Relaxed structures: P63/mcm Zr5Al3C(10-10) on P4/nmm SnO(001)

2 cells of Zr5Al3C(10-10) on 6 of SnO(001), with [0001] along [110]; the film is strained by −2.9% and −4.4% in the plane and +2.5% along its normal. The learned potential PET-MAD placed the film on the substrate, for up to three pairs of terminations. DFT then relaxed up to 6 Å on each side of the interface, with the rest of the substrate held and the rest of the film rigid, and the same atoms of each slab alone.

The interface (24 Al, 8 C, 60 O, 60 Sn and 40 Zr atoms), relaxed in r2SCAN+rVV10:
192
Lattice="3.7972 3.7972 0 -11.3917 11.3917 0 0 0 50.4" pbc="T T F"
Sn -0.005 1.901 6.776
Sn -3.802 5.698 6.776
Sn -0.005 5.698 6.776
Sn -7.599 9.496 6.776
Sn -3.802 9.496 6.776
Sn -7.599 13.293 6.776
O 1.893 1.902 7.938
O -0.006 3.801 7.938
O 3.792 3.801 7.938
O -1.905 5.699 7.938
O 1.893 5.699 7.938
O -3.803 7.598 7.938
O -0.006 7.598 7.938
O -5.702 9.496 7.938
O -1.905 9.496 7.938
O -7.6 11.395 7.938
O -3.803 11.395 7.938
O -5.702 13.294 7.938
Sn -1.903 3.8 9.091
Sn 1.894 3.801 9.091
Sn -5.7 7.598 9.091
Sn -1.903 7.598 9.091
Sn -9.497 11.395 9.091
Sn -5.7 11.395 9.091
Sn 0 1.899 11.682
Sn -3.797 5.696 11.682
Sn 0 5.696 11.682
Sn -7.594 9.493 11.682
Sn -3.797 9.493 11.682
Sn -7.594 13.29 11.682
O 0 0 12.833
O -1.899 1.899 12.833
O 1.899 1.899 12.833
O -3.797 3.797 12.833
O 0 3.797 12.833
O -5.696 5.696 12.833
O -1.899 5.696 12.833
O -7.594 7.594 12.833
O -3.797 7.594 12.833
O -9.493 9.493 12.833
O -5.696 9.493 12.833
O -7.594 11.392 12.833
Sn -1.899 3.797 13.985
Sn 1.899 3.797 13.985
Sn -5.696 7.594 13.985
Sn -1.899 7.594 13.985
Sn -9.493 11.392 13.985
Sn -5.696 11.392 13.985
Sn 0 1.899 16.453
Sn -3.797 5.696 16.453
Sn 0 5.696 16.453
Sn -7.594 9.493 16.453
Sn -3.797 9.493 16.453
Sn -7.594 13.29 16.453
O 0 0 17.604
O -1.899 1.899 17.604
O 1.899 1.899 17.604
O -3.797 3.797 17.604
O 0 3.797 17.604
O -5.696 5.696 17.604
O -1.899 5.696 17.604
O -7.594 7.594 17.604
O -3.797 7.594 17.604
O -9.493 9.493 17.604
O -5.696 9.493 17.604
O -7.594 11.392 17.604
Sn -1.899 3.797 18.756
Sn 1.899 3.797 18.756
Sn -5.696 7.594 18.756
Sn -1.899 7.594 18.756
Sn -9.493 11.392 18.756
Sn -5.696 11.392 18.756
Sn 0 1.899 21.223
Sn -3.797 5.696 21.223
Sn 0 5.696 21.223
Sn -7.594 9.493 21.223
Sn -3.797 9.493 21.223
Sn -7.594 13.29 21.223
O 0 0 22.375
O -1.899 1.899 22.375
O 1.899 1.899 22.375
O -3.797 3.797 22.375
O 0 3.797 22.375
O -5.696 5.696 22.375
O -1.899 5.696 22.375
O -7.594 7.594 22.375
O -3.797 7.594 22.375
O -9.493 9.493 22.375
O -5.696 9.493 22.375
O -7.594 11.392 22.375
Sn -1.899 3.797 23.527
Sn 1.899 3.797 23.527
Sn -5.696 7.594 23.527
Sn -1.899 7.594 23.527
Sn -9.493 11.392 23.527
Sn -5.696 11.392 23.527
Sn -3.78 5.479 25.903
Sn -3.989 9.501 25.903
Sn 0.308 1.973 26.084
Sn -7.5 13.586 26.094
Sn 0.008 5.539 26.416
Sn -7.734 9.499 26.429
O -3.809 7.409 26.802
O -2.084 9.48 26.863
O 3.379 4.031 27.031
O -9.248 12.861 27.027
O 0.317 3.625 27.389
O -1.959 5.538 27.383
O -0.308 7.712 27.36
O -5.545 9.211 27.353
O -9.649 9.809 27.409
O -3.91 11.353 27.434
O 1.467 5.926 27.915
O -7.348 10.956 27.923
Sn -5.628 7.29 28.191
Sn -2.222 7.638 28.176
Sn 1.982 4.006 28.591
Sn -9.272 11.48 28.602
Sn -2.544 4.023 28.88
Sn -5.45 10.75 28.899
Al -0.674 2.748 30.677
Zr -3.775 7.714 30.734
Al -6.763 12.633 30.669
Al -1.081 6.819 30.756
Al -6.518 8.455 30.765
Zr 0.086 0.086 30.989
Zr 1.965 2.006 30.963
Zr -5.627 5.768 30.952
Zr -2.521 4.49 31.825
Zr -5.034 10.8 31.84
Zr 0.73 5.085 31.955
Zr -8.238 10.26 31.965
Al -4.153 6.244 33.386
Al -3.351 9.099 33.39
C -2.798 2.925 33.532
Al 2.392 3.429 33.465
C -0.911 4.825 33.515
Zr -1.245 7.081 33.542
Zr -6.275 8.246 33.548
C -8.507 8.612 33.53
C -6.604 10.516 33.535
Al -9.878 11.935 33.468
Zr -0.55 2.572 33.553
Zr -6.95 12.775 33.555
Zr -2.518 4.548 35.13
Zr -4.991 10.788 35.135
Zr 0.709 5.103 35.173
Zr -8.216 10.238 35.178
Zr 0.047 0.078 35.92
Zr 1.946 1.977 35.944
Zr -5.649 5.774 35.92
Zr -3.75 7.673 35.944
Al -0.741 2.745 36.427
Al -1.069 6.901 36.429
Al -6.437 8.44 36.427
Al -6.764 12.597 36.429
Al 1.782 4.054 37.906
Al -3.587 5.592 37.901
Al -3.913 9.75 37.906
Al -9.283 11.288 37.901
Zr -2.802 2.927 38.413
Zr -0.902 4.824 38.388
Zr -8.498 8.623 38.413
Zr -6.598 10.52 38.388
Zr 0.331 1.696 39.171
Zr -5.365 7.391 39.171
Zr -2.133 7.949 39.172
Zr -7.829 13.645 39.172
C 0.046 0.076 40.803
C 1.945 1.975 40.807
Zr 1.592 4.232 40.828
Zr -3.395 5.414 40.824
C -5.65 5.772 40.803
C -3.751 7.67 40.807
Zr -4.104 9.928 40.828
Zr -9.091 11.11 40.824
Al -1.318 3.356 40.867
Al -0.488 6.288 40.864
Al -7.014 9.052 40.867
Al -6.183 11.984 40.864
Zr 0.328 1.699 42.428
Zr -5.368 7.395 42.428
Zr -2.124 7.947 42.428
Zr -7.82 13.643 42.428
Zr -2.807 2.917 43.306
Zr -0.9 4.828 43.325
Zr -8.503 8.613 43.306
Zr -6.596 10.524 43.325
Al 1.815 3.998 43.795
Al -3.62 5.638 43.796
Al -3.881 9.694 43.795
Al -9.316 11.334 43.796

The strained slab of P63/mcm Zr5Al3C(10-10) alone (24 Al, 8 C and 40 Zr atoms), relaxed in r2SCAN+rVV10:
72
Lattice="3.7972 3.7972 0 -11.3917 11.3917 0 0 0 26.88" pbc="T T F"
Al -0.837 2.676 6.8
Al -1.053 6.803 6.8
Al -6.533 8.372 6.8
Al -6.749 12.498 6.8
Zr -3.792 7.594 7.183
Zr -9.488 13.29 7.183
Zr -5.687 5.689 7.367
Zr -11.383 11.385 7.367
Zr -2.555 4.47 8.162
Zr 0.669 5.013 8.162
Zr -8.251 10.165 8.162
Zr -5.027 10.709 8.162
Al 2.282 3.337 9.733
Al -4.167 6.148 9.733
Al -3.413 9.033 9.733
Al -9.863 11.844 9.733
Zr -0.604 2.475 9.792
C -2.842 2.843 9.773
C -0.944 4.741 9.771
Zr -1.281 7.009 9.792
Zr -6.3 8.171 9.792
C -8.537 8.539 9.773
C -6.639 10.437 9.771
Zr -6.977 12.705 9.792
Zr -2.55 4.462 11.422
Zr 0.663 5.021 11.422
Zr -8.245 10.157 11.422
Zr -5.033 10.717 11.422
Zr -5.689 5.692 12.194
Zr -3.79 7.591 12.218
Zr -11.384 11.388 12.194
Zr -9.486 13.287 12.218
Al -0.781 2.663 12.701
Al -1.108 6.818 12.703
Al -6.477 8.358 12.701
Al -6.804 12.514 12.703
Al 1.743 3.972 14.18
Al -3.627 5.51 14.176
Al -3.953 9.668 14.18
Al -9.323 11.206 14.176
Zr -2.842 2.845 14.688
Zr -0.942 4.742 14.662
Zr -8.537 8.54 14.688
Zr -6.638 10.438 14.662
Zr 0.291 1.613 15.445
Zr -5.405 7.309 15.445
Zr -2.173 7.867 15.446
Zr -7.869 13.563 15.446
Al -1.358 3.274 17.142
Zr 1.552 4.15 17.102
Zr -3.435 5.332 17.099
C -5.69 5.69 17.077
Al -0.527 6.206 17.138
C -3.79 7.588 17.081
Al -7.054 8.97 17.142
Zr -4.144 9.846 17.102
Zr -9.131 11.028 17.099
C -11.386 11.385 17.077
Al -6.223 11.902 17.138
C -9.486 13.284 17.081
Zr 0.288 1.617 18.702
Zr -5.407 7.313 18.702
Zr -2.164 7.865 18.702
Zr -7.86 13.561 18.702
Zr -0.939 4.745 19.599
Zr 0.95 6.632 19.58
Zr -6.635 10.441 19.599
Zr -4.746 12.328 19.58
Al 1.775 3.916 20.069
Al -3.66 5.556 20.071
Al -3.921 9.612 20.069
Al -9.356 11.252 20.071
